Relaxed structures from a DFT study of O at the Σ9 (114)[1-10] symmetric tilt grain boundary in fcc Rh

They can include metastable forms and reference structures, such as a clean host or a free molecule. Learned potentials proposed many of the starting structures, and made any amorphous part.

A periodic cell (ORh216), relaxed in r2SCAN with the first 32 atoms held:
217
Lattice="10.7498 0 0 5.3749 11.4019 0 0 0 24.5042" pbc="T T T"
Rh 3.359 2.843 0.064
Rh 6.047 2.843 0.064
Rh 8.734 2.843 0.064
Rh 11.422 2.843 0.064
Rh 6.047 10.683 0.658
Rh 8.734 10.683 0.658
Rh 11.422 10.683 0.658
Rh 14.109 10.683 0.658
Rh 3.359 6.33 1.08
Rh 6.047 6.33 1.08
Rh 8.734 6.33 1.08
Rh 11.422 6.33 1.08
Rh 2.016 1.375 1.727
Rh 4.703 1.375 1.727
Rh 7.39 1.375 1.727
Rh 10.078 1.375 1.727
Rh 3.359 7.076 22.777
Rh 6.047 7.076 22.777
Rh 8.734 7.076 22.777
Rh 11.422 7.076 22.777
Rh 2.016 0.629 23.424
Rh 4.703 0.629 23.424
Rh 7.39 0.629 23.424
Rh 10.078 0.629 23.424
Rh 4.703 4.982 23.847
Rh 7.39 4.982 23.847
Rh 10.078 4.982 23.847
Rh 12.766 4.982 23.847
Rh 4.703 8.544 24.44
Rh 7.39 8.544 24.44
Rh 10.078 8.544 24.44
Rh 12.766 8.544 24.44
Rh 2.014 4.127 2.215
Rh 4.702 4.122 2.223
Rh 7.39 4.122 2.224
Rh 10.077 4.126 2.216
Rh 6.046 8.624 2.234
Rh 8.734 8.624 2.238
Rh 11.421 8.626 2.239
Rh 14.107 8.624 2.238
Rh 6.047 11.06 3.185
Rh 8.749 11.057 3.184
Rh 11.421 11.064 3.2
Rh 14.095 11.058 3.184
Rh 4.704 6.624 3.371
Rh 7.39 6.625 3.371
Rh 10.078 6.625 3.372
Rh 12.766 6.626 3.372
Rh 3.363 2.266 3.834
Rh 6.047 2.266 3.836
Rh 8.73 2.266 3.833
Rh 11.422 2.269 3.833
Rh 4.703 9.169 4.432
Rh 7.389 9.169 4.432
Rh 10.078 9.167 4.445
Rh 12.765 9.168 4.445
Rh 3.363 4.732 4.642
Rh 6.046 4.721 4.637
Rh 8.729 4.732 4.642
Rh 11.421 4.729 4.641
Rh 2.026 0.369 5.294
Rh 4.708 0.372 5.323
Rh 7.386 0.372 5.323
Rh 10.067 0.37 5.294
Rh 6.047 7.223 5.624
Rh 8.729 7.24 5.619
Rh 11.422 7.237 5.623
Rh 14.115 7.24 5.619
Rh 4.708 2.85 6.115
Rh 2.038 2.857 6.091
Rh 7.385 2.85 6.115
Rh 10.055 2.857 6.09
Rh 6.047 9.844 6.607
Rh 8.731 9.875 6.633
Rh 11.421 9.878 6.635
Rh 14.112 9.875 6.633
Rh 4.705 5.327 6.914
Rh 7.389 5.327 6.914
Rh 10.069 5.346 6.899
Rh 12.774 5.347 6.899
Rh 0.672 0.872 7.452
Rh 3.366 0.967 7.581
Rh 6.047 0.97 7.607
Rh 8.728 0.967 7.582
Rh 4.705 7.929 7.815
Rh 7.389 7.929 7.815
Rh 10.074 7.941 7.814
Rh 12.77 7.941 7.813
Rh 11.422 3.599 8.301
Rh 3.369 3.434 8.39
Rh 6.047 3.427 8.399
Rh 8.725 3.434 8.389
Rh 7.399 10.47 8.906
Rh 10.074 10.479 8.898
Rh 12.769 10.479 8.898
Rh 15.444 10.47 8.906
Rh 3.359 6.029 9.051
Rh 6.047 6.026 9.052
Rh 8.734 6.029 9.051
Rh 11.421 6.062 9.055
O 11.422 1.839 9.168
Rh 4.745 1.58 10.017
Rh 7.352 1.58 10.017
Rh 6.048 8.456 10.022
Rh 8.738 8.459 10.026
Rh 11.423 8.475 10.027
Rh 14.107 8.459 10.026
Rh 2.182 1.499 10.33
Rh 9.914 1.5 10.332
Rh 4.701 4.307 10.517
Rh 7.393 4.307 10.517
Rh 10.072 4.312 10.53
Rh 12.771 4.313 10.53
Rh 6.047 10.697 11.245
Rh 8.757 10.705 11.243
Rh 14.086 10.704 11.243
Rh 11.421 10.764 11.198
Rh 3.359 6.394 11.592
Rh 6.046 6.395 11.589
Rh 8.733 6.394 11.592
Rh 11.421 6.399 11.588
Rh 6.046 2.887 12.22
Rh 3.373 2.91 12.261
Rh 8.718 2.909 12.261
Rh 11.421 2.912 12.259
Rh 4.7 8.521 12.346
Rh 7.392 8.521 12.346
Rh 10.082 8.521 12.349
Rh 12.759 8.521 12.349
Rh 4.709 0.741 12.92
Rh 7.382 0.741 12.919
Rh 2.015 0.729 12.95
Rh 10.077 0.729 12.951
Rh 4.707 5.101 13.367
Rh 7.386 5.101 13.367
Rh 10.076 5.098 13.368
Rh 12.766 5.098 13.368
Rh 6.046 10.029 13.995
Rh 8.735 10.033 13.988
Rh 11.421 10.035 13.979
Rh 14.107 10.033 13.988
Rh 2.018 2.788 14.535
Rh 4.71 2.792 14.524
Rh 7.383 2.792 14.524
Rh 10.075 2.789 14.535
Rh 6.048 7.298 14.517
Rh 8.735 7.288 14.504
Rh 11.422 7.285 14.515
Rh 14.11 7.289 14.504
Rh 2.016 0.347 15.476
Rh 4.703 0.348 15.459
Rh 7.389 0.349 15.459
Rh 10.077 0.348 15.476
Rh 3.359 4.791 15.653
Rh 6.047 4.791 15.653
Rh 8.734 4.791 15.653
Rh 11.421 4.792 15.654
Rh 4.702 9.146 16.113
Rh 7.392 9.146 16.112
Rh 10.079 9.145 16.106
Rh 12.765 9.145 16.106
Rh 3.362 2.24 16.72
Rh 6.046 2.239 16.723
Rh 8.731 2.239 16.72
Rh 11.421 2.241 16.721
Rh 4.702 6.687 16.921
Rh 7.389 6.687 16.921
Rh 10.076 6.687 16.924
Rh 12.765 6.687 16.923
Rh 6.046 11.026 17.599
Rh 8.737 11.027 17.594
Rh 11.42 11.028 17.59
Rh 14.104 11.027 17.594
Rh 2.017 4.184 17.897
Rh 4.703 4.184 17.896
Rh 7.39 4.184 17.896
Rh 10.076 4.184 17.897
Rh 6.046 8.558 18.392
Rh 8.735 8.558 18.39
Rh 11.421 8.558 18.39
Rh 14.108 8.558 18.39
Rh 2.016 1.524 18.895
Rh 4.703 1.524 18.896
Rh 7.389 1.524 18.896
Rh 10.076 1.524 18.895
Rh 3.359 6.086 19.19
Rh 6.046 6.086 19.19
Rh 8.734 6.086 19.19
Rh 11.421 6.085 19.19
Rh 7.391 10.428 19.867
Rh 10.079 10.428 19.865
Rh 12.765 10.428 19.865
Rh 15.452 10.428 19.867
Rh 3.359 3.465 20.071
Rh 6.046 3.465 20.072
Rh 8.733 3.465 20.071
Rh 11.421 3.465 20.07
Rh 4.701 7.971 20.668
Rh 7.389 7.971 20.668
Rh 10.077 7.971 20.668
Rh 12.764 7.971 20.668
Rh 0.671 0.922 21.14
Rh 3.359 0.921 21.14
Rh 6.046 0.92 21.142
Rh 8.733 0.921 21.14
Rh 4.702 5.361 21.313
Rh 7.39 5.361 21.313
Rh 10.077 5.361 21.314
Rh 12.764 5.361 21.314
Rh 2.015 2.924 22.271
Rh 4.702 2.924 22.27
Rh 7.39 2.924 22.27
Rh 10.077 2.924 22.27
Rh 6.046 9.823 22.285
Rh 8.733 9.824 22.289
Rh 11.42 9.823 22.288
Rh 14.108 9.824 22.29

A periodic cell (ORh216), relaxed in r2SCAN with the first 32 atoms held:
217
Lattice="10.7498 0 0 5.3749 11.4019 0 0 0 24.5042" pbc="T T T"
Rh 3.359 2.843 0.064
Rh 6.047 2.843 0.064
Rh 8.734 2.843 0.064
Rh 11.422 2.843 0.064
Rh 6.047 10.683 0.658
Rh 8.734 10.683 0.658
Rh 11.422 10.683 0.658
Rh 14.109 10.683 0.658
Rh 3.359 6.33 1.08
Rh 6.047 6.33 1.08
Rh 8.734 6.33 1.08
Rh 11.422 6.33 1.08
Rh 2.016 1.375 1.727
Rh 4.703 1.375 1.727
Rh 7.39 1.375 1.727
Rh 10.078 1.375 1.727
Rh 3.359 7.076 22.777
Rh 6.047 7.076 22.777
Rh 8.734 7.076 22.777
Rh 11.422 7.076 22.777
Rh 2.016 0.629 23.424
Rh 4.703 0.629 23.424
Rh 7.39 0.629 23.424
Rh 10.078 0.629 23.424
Rh 4.703 4.982 23.847
Rh 7.39 4.982 23.847
Rh 10.078 4.982 23.847
Rh 12.766 4.982 23.847
Rh 4.703 8.544 24.44
Rh 7.39 8.544 24.44
Rh 10.078 8.544 24.44
Rh 12.766 8.544 24.44
Rh 2.015 4.126 2.217
Rh 4.702 4.126 2.216
Rh 7.39 4.126 2.229
Rh 10.077 4.125 2.216
Rh 6.045 8.628 2.237
Rh 8.735 8.629 2.237
Rh 11.422 8.627 2.239
Rh 14.106 8.627 2.24
Rh 6.046 11.065 3.194
Rh 8.736 11.065 3.194
Rh 11.424 11.065 3.197
Rh 14.106 11.065 3.197
Rh 4.702 6.628 3.37
Rh 7.391 6.629 3.368
Rh 10.079 6.628 3.37
Rh 12.765 6.627 3.371
Rh 3.364 2.268 3.833
Rh 6.055 2.27 3.827
Rh 8.726 2.27 3.827
Rh 11.418 2.268 3.833
Rh 4.702 9.172 4.44
Rh 7.39 9.182 4.434
Rh 10.078 9.172 4.44
Rh 12.765 9.169 4.446
Rh 3.357 4.731 4.643
Rh 6.048 4.732 4.635
Rh 8.732 4.732 4.635
Rh 11.423 4.731 4.643
Rh 2.016 0.378 5.322
Rh 4.711 0.375 5.321
Rh 7.391 0.376 5.329
Rh 10.07 0.375 5.321
Rh 6.055 7.239 5.616
Rh 8.726 7.239 5.617
Rh 11.417 7.236 5.625
Rh 14.113 7.236 5.624
Rh 2.015 2.85 6.101
Rh 7.39 2.849 6.11
Rh 4.726 2.856 6.08
Rh 10.054 2.856 6.081
Rh 6.046 9.87 6.627
Rh 8.734 9.87 6.627
Rh 11.422 9.878 6.632
Rh 14.108 9.878 6.632
Rh 4.715 5.342 6.901
Rh 7.39 5.33 6.913
Rh 10.065 5.341 6.901
Rh 12.765 5.342 6.913
Rh 0.669 0.96 7.577
Rh 3.363 0.96 7.577
Rh 6.044 0.974 7.605
Rh 8.737 0.974 7.605
Rh 4.704 7.934 7.81
Rh 7.391 7.928 7.811
Rh 10.077 7.934 7.81
Rh 12.765 7.935 7.815
Rh 3.519 3.465 8.281
Rh 11.262 3.466 8.281
Rh 6.085 3.437 8.4
Rh 8.695 3.437 8.4
Rh 7.39 10.451 8.882
Rh 10.07 10.485 8.89
Rh 12.765 10.482 8.885
Rh 15.46 10.484 8.89
Rh 3.357 6.042 9.065
Rh 6.045 6.032 9.054
Rh 8.735 6.031 9.055
Rh 11.423 6.043 9.065
O 2.015 3.044 9.449
Rh 4.708 1.586 10.011
Rh 7.391 1.577 10.049
Rh 10.074 1.585 10.011
Rh 6.042 8.451 10.015
Rh 8.741 8.451 10.015
Rh 11.419 8.487 10.017
Rh 14.113 8.487 10.017
Rh 2.016 1.296 10.32
Rh 4.704 4.331 10.542
Rh 7.39 4.322 10.535
Rh 10.077 4.33 10.541
Rh 12.766 4.506 10.766
Rh 6.037 10.691 11.231
Rh 8.742 10.69 11.232
Rh 11.424 10.771 11.181
Rh 14.106 10.771 11.181
Rh 6.048 6.412 11.605
Rh 8.733 6.411 11.605
Rh 3.385 6.471 11.636
Rh 11.395 6.471 11.636
Rh 3.372 2.848 12.226
Rh 11.408 2.847 12.226
Rh 6.045 2.852 12.2
Rh 8.735 2.852 12.2
Rh 7.39 8.536 12.34
Rh 4.713 8.564 12.343
Rh 10.067 8.563 12.343
Rh 12.764 8.587 12.321
Rh 4.71 0.709 12.923
Rh 7.39 0.714 12.92
Rh 10.07 0.709 12.923
Rh 2.015 0.7 12.96
Rh 4.705 5.067 13.348
Rh 7.391 5.069 13.347
Rh 10.076 5.067 13.348
Rh 12.766 5.125 13.385
Rh 6.05 10.022 14.01
Rh 8.73 10.022 14.01
Rh 11.42 10.024 13.999
Rh 14.109 10.023 14
Rh 2.015 2.786 14.515
Rh 4.706 2.77 14.509
Rh 7.391 2.774 14.502
Rh 10.075 2.77 14.508
Rh 6.048 7.277 14.493
Rh 8.734 7.277 14.493
Rh 11.42 7.284 14.501
Rh 14.112 7.284 14.501
Rh 2.016 0.344 15.483
Rh 4.702 0.338 15.466
Rh 7.39 0.34 15.462
Rh 10.079 0.338 15.466
Rh 3.363 4.78 15.646
Rh 6.047 4.779 15.639
Rh 8.734 4.779 15.639
Rh 11.418 4.78 15.646
Rh 4.703 9.132 16.111
Rh 7.391 9.137 16.121
Rh 10.079 9.132 16.111
Rh 12.766 9.137 16.114
Rh 3.361 2.238 16.713
Rh 6.045 2.237 16.705
Rh 8.736 2.238 16.705
Rh 11.42 2.238 16.713
Rh 4.703 6.675 16.918
Rh 7.39 6.676 16.914
Rh 10.076 6.675 16.918
Rh 12.764 6.678 16.918
Rh 6.043 11.022 17.598
Rh 8.736 11.022 17.598
Rh 11.422 11.022 17.592
Rh 14.107 11.022 17.592
Rh 2.016 4.179 17.89
Rh 4.706 4.177 17.892
Rh 7.391 4.176 17.888
Rh 10.076 4.177 17.892
Rh 6.046 8.551 18.391
Rh 8.734 8.551 18.391
Rh 11.422 8.551 18.391
Rh 14.108 8.551 18.391
Rh 2.015 1.523 18.89
Rh 4.704 1.522 18.889
Rh 7.39 1.522 18.889
Rh 10.075 1.522 18.889
Rh 3.36 6.08 19.187
Rh 6.048 6.08 19.186
Rh 8.733 6.079 19.186
Rh 11.422 6.079 19.187
Rh 7.391 10.425 19.866
Rh 10.079 10.425 19.865
Rh 12.766 10.425 19.863
Rh 15.452 10.425 19.865
Rh 3.359 3.463 20.068
Rh 6.048 3.463 20.069
Rh 8.733 3.463 20.069
Rh 11.421 3.463 20.068
Rh 4.701 7.968 20.668
Rh 7.389 7.968 20.667
Rh 10.077 7.967 20.668
Rh 12.764 7.968 20.668
Rh 0.671 0.92 21.136
Rh 3.359 0.92 21.137
Rh 6.046 0.919 21.138
Rh 8.734 0.919 21.137
Rh 4.703 5.359 21.312
Rh 7.39 5.36 21.312
Rh 10.077 5.359 21.312
Rh 12.765 5.359 21.312
Rh 2.015 2.923 22.268
Rh 4.702 2.923 22.269
Rh 7.39 2.923 22.269
Rh 10.077 2.923 22.269
Rh 6.046 9.823 22.287
Rh 8.733 9.823 22.286
Rh 11.42 9.822 22.287
Rh 14.108 9.823 22.287

A periodic cell (ORh216), relaxed in r2SCAN with the first 32 atoms held:
217
Lattice="10.7498 0 0 5.3749 11.4019 0 0 0 24.5042" pbc="T T T"
Rh 3.359 2.843 0.064
Rh 6.047 2.843 0.064
Rh 8.734 2.843 0.064
Rh 11.422 2.843 0.064
Rh 6.047 10.683 0.658
Rh 8.734 10.683 0.658
Rh 11.422 10.683 0.658
Rh 14.109 10.683 0.658
Rh 3.359 6.33 1.08
Rh 6.047 6.33 1.08
Rh 8.734 6.33 1.08
Rh 11.422 6.33 1.08
Rh 2.016 1.375 1.727
Rh 4.703 1.375 1.727
Rh 7.39 1.375 1.727
Rh 10.078 1.375 1.727
Rh 3.359 7.076 22.777
Rh 6.047 7.076 22.777
Rh 8.734 7.076 22.777
Rh 11.422 7.076 22.777
Rh 2.016 0.629 23.424
Rh 4.703 0.629 23.424
Rh 7.39 0.629 23.424
Rh 10.078 0.629 23.424
Rh 4.703 4.982 23.847
Rh 7.39 4.982 23.847
Rh 10.078 4.982 23.847
Rh 12.766 4.982 23.847
Rh 4.703 8.544 24.44
Rh 7.39 8.544 24.44
Rh 10.078 8.544 24.44
Rh 12.766 8.544 24.44
Rh 2.015 4.129 2.218
Rh 4.703 4.128 2.219
Rh 7.39 4.129 2.219
Rh 10.077 4.129 2.219
Rh 6.046 8.629 2.236
Rh 8.734 8.627 2.237
Rh 11.42 8.625 2.237
Rh 14.107 8.627 2.237
Rh 6.047 11.068 3.192
Rh 8.737 11.065 3.188
Rh 11.422 11.057 3.177
Rh 14.106 11.065 3.187
Rh 4.702 6.632 3.37
Rh 7.391 6.633 3.37
Rh 10.079 6.631 3.372
Rh 12.764 6.631 3.372
Rh 3.36 2.275 3.83
Rh 6.047 2.272 3.832
Rh 8.733 2.275 3.83
Rh 11.422 2.277 3.83
Rh 4.702 9.177 4.436
Rh 7.391 9.177 4.436
Rh 10.077 9.175 4.441
Rh 12.766 9.175 4.441
Rh 3.359 4.737 4.639
Rh 6.046 4.737 4.639
Rh 8.733 4.737 4.639
Rh 11.421 4.738 4.642
Rh 2.02 0.382 5.309
Rh 4.713 0.381 5.302
Rh 7.381 0.381 5.301
Rh 10.074 0.382 5.309
Rh 8.732 7.242 5.623
Rh 11.422 7.24 5.629
Rh 14.111 7.243 5.623
Rh 6.047 7.255 5.617
Rh 2.015 2.864 6.099
Rh 4.706 2.864 6.097
Rh 7.387 2.865 6.097
Rh 10.079 2.864 6.099
Rh 6.047 9.884 6.623
Rh 8.736 9.885 6.622
Rh 11.421 9.881 6.623
Rh 14.107 9.885 6.623
Rh 4.711 5.348 6.903
Rh 7.383 5.348 6.903
Rh 10.073 5.345 6.911
Rh 12.77 5.345 6.91
Rh 3.384 0.983 7.546
Rh 8.711 0.983 7.545
Rh 0.672 0.976 7.552
Rh 6.048 0.979 7.577
Rh 4.704 7.943 7.816
Rh 7.39 7.943 7.816
Rh 10.078 7.947 7.817
Rh 12.766 7.947 7.817
Rh 3.386 3.478 8.345
Rh 8.707 3.478 8.346
Rh 6.047 3.454 8.377
Rh 11.421 3.478 8.357
Rh 7.386 10.489 8.883
Rh 10.077 10.49 8.881
Rh 12.767 10.491 8.881
Rh 15.457 10.49 8.883
Rh 6.046 6.036 9.049
Rh 3.362 6.048 9.055
Rh 8.731 6.048 9.054
Rh 11.422 6.048 9.058
Rh 2.19 1.66 9.775
Rh 9.905 1.66 9.774
Rh 4.742 1.591 10.008
Rh 7.353 1.592 10.012
Rh 6.047 8.464 10.022
Rh 8.731 8.496 10.027
Rh 11.423 8.484 10.025
Rh 14.114 8.496 10.027
Rh 4.7 4.314 10.52
Rh 7.394 4.315 10.52
Rh 10.079 4.313 10.513
Rh 12.765 4.313 10.514
O 0.672 1.311 10.949
Rh 8.733 10.813 11.169
Rh 11.422 10.78 11.179
Rh 14.111 10.814 11.168
Rh 6.048 10.646 11.331
Rh 3.354 6.409 11.596
Rh 6.046 6.392 11.588
Rh 8.738 6.409 11.596
Rh 11.421 6.407 11.602
Rh 3.357 2.848 12.199
Rh 8.735 2.849 12.199
Rh 6.046 2.85 12.192
Rh 11.421 2.886 12.291
Rh 4.701 8.52 12.35
Rh 7.392 8.52 12.349
Rh 10.078 8.549 12.326
Rh 12.764 8.549 12.326
Rh 4.709 0.711 12.931
Rh 7.383 0.711 12.931
Rh 2.045 0.688 13.03
Rh 10.047 0.688 13.029
Rh 4.704 5.073 13.345
Rh 7.389 5.073 13.345
Rh 10.076 5.061 13.343
Rh 12.766 5.06 13.343
Rh 6.046 9.986 14.034
Rh 8.736 10.005 14.002
Rh 11.421 10.012 13.994
Rh 14.106 10.006 14.002
Rh 2.031 2.775 14.542
Rh 4.706 2.774 14.503
Rh 7.388 2.775 14.503
Rh 10.062 2.775 14.542
Rh 6.047 7.256 14.503
Rh 8.734 7.275 14.494
Rh 11.422 7.262 14.481
Rh 14.111 7.277 14.493
Rh 2.017 0.319 15.508
Rh 4.705 0.33 15.467
Rh 7.389 0.33 15.466
Rh 10.077 0.319 15.508
Rh 3.362 4.781 15.64
Rh 6.047 4.774 15.639
Rh 8.732 4.78 15.64
Rh 11.422 4.777 15.641
Rh 4.699 9.123 16.13
Rh 7.396 9.123 16.13
Rh 10.081 9.126 16.112
Rh 12.763 9.126 16.112
Rh 3.367 2.23 16.717
Rh 6.047 2.228 16.709
Rh 8.727 2.23 16.717
Rh 11.422 2.227 16.726
Rh 4.702 6.669 16.919
Rh 7.39 6.669 16.919
Rh 10.078 6.672 16.918
Rh 12.764 6.672 16.918
Rh 6.046 11.012 17.612
Rh 8.741 11.014 17.608
Rh 11.421 11.015 17.596
Rh 14.1 11.015 17.608
Rh 2.016 4.175 17.89
Rh 4.705 4.172 17.89
Rh 7.389 4.172 17.89
Rh 10.077 4.175 17.889
Rh 6.047 8.544 18.4
Rh 8.736 8.544 18.395
Rh 11.421 8.544 18.393
Rh 14.106 8.544 18.395
Rh 2.018 1.517 18.896
Rh 4.706 1.517 18.894
Rh 7.386 1.517 18.894
Rh 10.074 1.517 18.896
Rh 3.36 6.074 19.187
Rh 6.047 6.074 19.188
Rh 8.734 6.074 19.187
Rh 11.422 6.074 19.188
Rh 7.393 10.42 19.876
Rh 10.081 10.42 19.872
Rh 12.764 10.42 19.872
Rh 15.451 10.42 19.876
Rh 3.36 3.461 20.068
Rh 6.046 3.46 20.07
Rh 8.733 3.461 20.068
Rh 11.421 3.46 20.067
Rh 4.701 7.963 20.67
Rh 7.39 7.963 20.67
Rh 10.078 7.963 20.67
Rh 12.763 7.963 20.669
Rh 0.671 0.919 21.14
Rh 3.36 0.917 21.14
Rh 6.046 0.916 21.142
Rh 8.732 0.917 21.14
Rh 4.702 5.358 21.313
Rh 7.39 5.358 21.313
Rh 10.078 5.357 21.313
Rh 12.765 5.357 21.313
Rh 2.015 2.922 22.269
Rh 4.702 2.922 22.27
Rh 7.39 2.922 22.269
Rh 10.077 2.922 22.269
Rh 6.046 9.822 22.288
Rh 8.734 9.82 22.292
Rh 11.421 9.82 22.292
Rh 14.107 9.819 22.292

A periodic cell (ORh216), relaxed in r2SCAN with the first 32 atoms held:
217
Lattice="10.7498 0 0 5.3749 11.4019 0 0 0 24.5042" pbc="T T T"
Rh 3.359 2.843 0.064
Rh 6.047 2.843 0.064
Rh 8.734 2.843 0.064
Rh 11.422 2.843 0.064
Rh 6.047 10.683 0.658
Rh 8.734 10.683 0.658
Rh 11.422 10.683 0.658
Rh 14.109 10.683 0.658
Rh 3.359 6.33 1.08
Rh 6.047 6.33 1.08
Rh 8.734 6.33 1.08
Rh 11.422 6.33 1.08
Rh 2.016 1.375 1.727
Rh 4.703 1.375 1.727
Rh 7.39 1.375 1.727
Rh 10.078 1.375 1.727
Rh 3.359 7.076 22.777
Rh 6.047 7.076 22.777
Rh 8.734 7.076 22.777
Rh 11.422 7.076 22.777
Rh 2.016 0.629 23.424
Rh 4.703 0.629 23.424
Rh 7.39 0.629 23.424
Rh 10.078 0.629 23.424
Rh 4.703 4.982 23.847
Rh 7.39 4.982 23.847
Rh 10.078 4.982 23.847
Rh 12.766 4.982 23.847
Rh 4.703 8.544 24.44
Rh 7.39 8.544 24.44
Rh 10.078 8.544 24.44
Rh 12.766 8.544 24.44
Rh 2.015 4.125 2.216
Rh 4.703 4.124 2.216
Rh 7.39 4.124 2.231
Rh 10.077 4.123 2.217
Rh 6.046 8.624 2.236
Rh 8.733 8.624 2.236
Rh 11.421 8.618 2.237
Rh 14.108 8.618 2.238
Rh 11.433 11.046 3.178
Rh 14.097 11.047 3.178
Rh 6.04 11.059 3.188
Rh 8.741 11.059 3.188
Rh 4.702 6.622 3.373
Rh 7.391 6.634 3.368
Rh 10.079 6.622 3.373
Rh 12.765 6.617 3.374
Rh 3.358 2.269 3.833
Rh 6.049 2.264 3.831
Rh 8.732 2.265 3.831
Rh 11.423 2.268 3.834
Rh 4.701 9.164 4.438
Rh 7.39 9.164 4.438
Rh 10.079 9.164 4.438
Rh 12.765 9.159 4.444
Rh 3.361 4.728 4.644
Rh 6.051 4.727 4.637
Rh 8.728 4.727 4.637
Rh 11.418 4.728 4.644
Rh 2.015 0.369 5.304
Rh 4.717 0.37 5.294
Rh 7.391 0.361 5.312
Rh 10.064 0.371 5.295
Rh 6.047 7.217 5.627
Rh 8.734 7.217 5.626
Rh 11.422 7.227 5.628
Rh 14.109 7.227 5.628
Rh 7.391 2.835 6.115
Rh 2.016 2.864 6.109
Rh 4.723 2.861 6.093
Rh 10.058 2.861 6.093
Rh 6.048 9.862 6.615
Rh 8.733 9.862 6.615
Rh 11.419 9.866 6.629
Rh 14.111 9.866 6.629
Rh 4.708 5.325 6.913
Rh 7.39 5.3 6.918
Rh 10.073 5.325 6.913
Rh 12.765 5.327 6.92
Rh 0.521 1.03 7.492
Rh 3.511 1.029 7.491
Rh 6.079 0.956 7.591
Rh 8.702 0.956 7.592
Rh 4.703 7.932 7.816
Rh 7.391 7.892 7.812
Rh 10.079 7.932 7.816
Rh 12.765 7.931 7.818
Rh 6.047 3.413 8.408
Rh 8.734 3.413 8.408
Rh 3.37 3.464 8.389
Rh 11.412 3.465 8.388
O 2.016 0.778 8.723
Rh 7.39 10.252 8.933
Rh 10.088 10.463 8.899
Rh 12.765 10.471 8.893
Rh 15.443 10.463 8.899
Rh 3.362 6.036 9.057
Rh 6.045 6.006 9.05
Rh 8.736 6.006 9.05
Rh 11.419 6.036 9.057
Rh 4.707 1.583 10.025
Rh 10.076 1.583 10.024
Rh 6.023 8.409 10.046
Rh 8.759 8.409 10.046
Rh 11.425 8.467 10.033
Rh 14.106 8.467 10.033
Rh 7.392 1.564 10.068
Rh 2.017 1.663 10.472
Rh 4.698 4.303 10.521
Rh 7.391 4.301 10.525
Rh 10.083 4.303 10.521
Rh 12.765 4.331 10.533
Rh 6.044 10.729 11.223
Rh 8.738 10.729 11.223
Rh 11.421 10.77 11.192
Rh 14.11 10.77 11.192
Rh 3.358 6.404 11.601
Rh 6.045 6.385 11.604
Rh 8.736 6.385 11.603
Rh 11.422 6.404 11.601
Rh 6.044 2.889 12.228
Rh 8.735 2.889 12.228
Rh 3.366 2.945 12.293
Rh 11.413 2.943 12.292
Rh 4.703 8.537 12.349
Rh 7.39 8.529 12.348
Rh 10.076 8.536 12.35
Rh 12.764 8.545 12.341
Rh 7.39 0.742 12.914
Rh 4.703 0.752 12.911
Rh 10.077 0.752 12.911
Rh 2.015 0.738 12.965
Rh 4.706 5.107 13.375
Rh 7.39 5.091 13.37
Rh 10.074 5.107 13.375
Rh 12.765 5.12 13.391
Rh 6.046 10.044 13.988
Rh 8.733 10.044 13.988
Rh 11.421 10.047 13.979
Rh 14.109 10.047 13.979
Rh 4.713 2.797 14.536
Rh 7.39 2.793 14.523
Rh 10.068 2.797 14.535
Rh 6.052 7.302 14.514
Rh 8.73 7.302 14.514
Rh 11.42 7.299 14.506
Rh 14.113 7.3 14.506
Rh 2.015 2.805 14.56
Rh 2.015 0.356 15.484
Rh 4.704 0.355 15.458
Rh 7.39 0.353 15.457
Rh 10.077 0.356 15.458
Rh 3.363 4.8 15.662
Rh 6.049 4.797 15.659
Rh 8.732 4.796 15.659
Rh 11.418 4.801 15.662
Rh 12.766 9.15 16.103
Rh 4.704 9.154 16.106
Rh 7.391 9.155 16.114
Rh 10.079 9.154 16.106
Rh 3.365 2.244 16.727
Rh 6.051 2.243 16.724
Rh 8.73 2.243 16.724
Rh 11.416 2.244 16.727
Rh 4.703 6.694 16.924
Rh 7.39 6.694 16.923
Rh 10.076 6.694 16.923
Rh 12.764 6.693 16.924
Rh 6.041 11.033 17.596
Rh 8.738 11.033 17.596
Rh 11.422 11.032 17.59
Rh 14.107 11.033 17.59
Rh 2.015 4.188 17.901
Rh 4.706 4.189 17.901
Rh 7.39 4.189 17.9
Rh 10.075 4.189 17.901
Rh 6.046 8.564 18.391
Rh 8.735 8.564 18.391
Rh 11.422 8.563 18.388
Rh 14.109 8.563 18.388
Rh 2.015 1.527 18.897
Rh 4.705 1.526 18.898
Rh 7.39 1.526 18.898
Rh 10.074 1.526 18.899
Rh 3.36 6.09 19.191
Rh 6.047 6.091 19.192
Rh 8.734 6.091 19.192
Rh 11.421 6.09 19.191
Rh 7.391 10.433 19.866
Rh 10.08 10.431 19.865
Rh 12.766 10.431 19.862
Rh 15.452 10.431 19.865
Rh 3.36 3.468 20.072
Rh 6.047 3.467 20.074
Rh 8.733 3.468 20.074
Rh 11.421 3.468 20.072
Rh 4.701 7.974 20.668
Rh 7.389 7.975 20.668
Rh 10.077 7.974 20.668
Rh 12.764 7.974 20.667
Rh 0.671 0.923 21.141
Rh 3.359 0.923 21.141
Rh 6.047 0.922 21.142
Rh 8.733 0.921 21.143
Rh 4.702 5.363 21.314
Rh 7.39 5.364 21.314
Rh 10.077 5.363 21.314
Rh 12.765 5.363 21.313
Rh 2.015 2.925 22.271
Rh 4.702 2.925 22.271
Rh 7.39 2.925 22.272
Rh 10.077 2.925 22.271
Rh 6.045 9.824 22.288
Rh 8.733 9.825 22.288
Rh 11.42 9.824 22.289
Rh 14.108 9.824 22.29
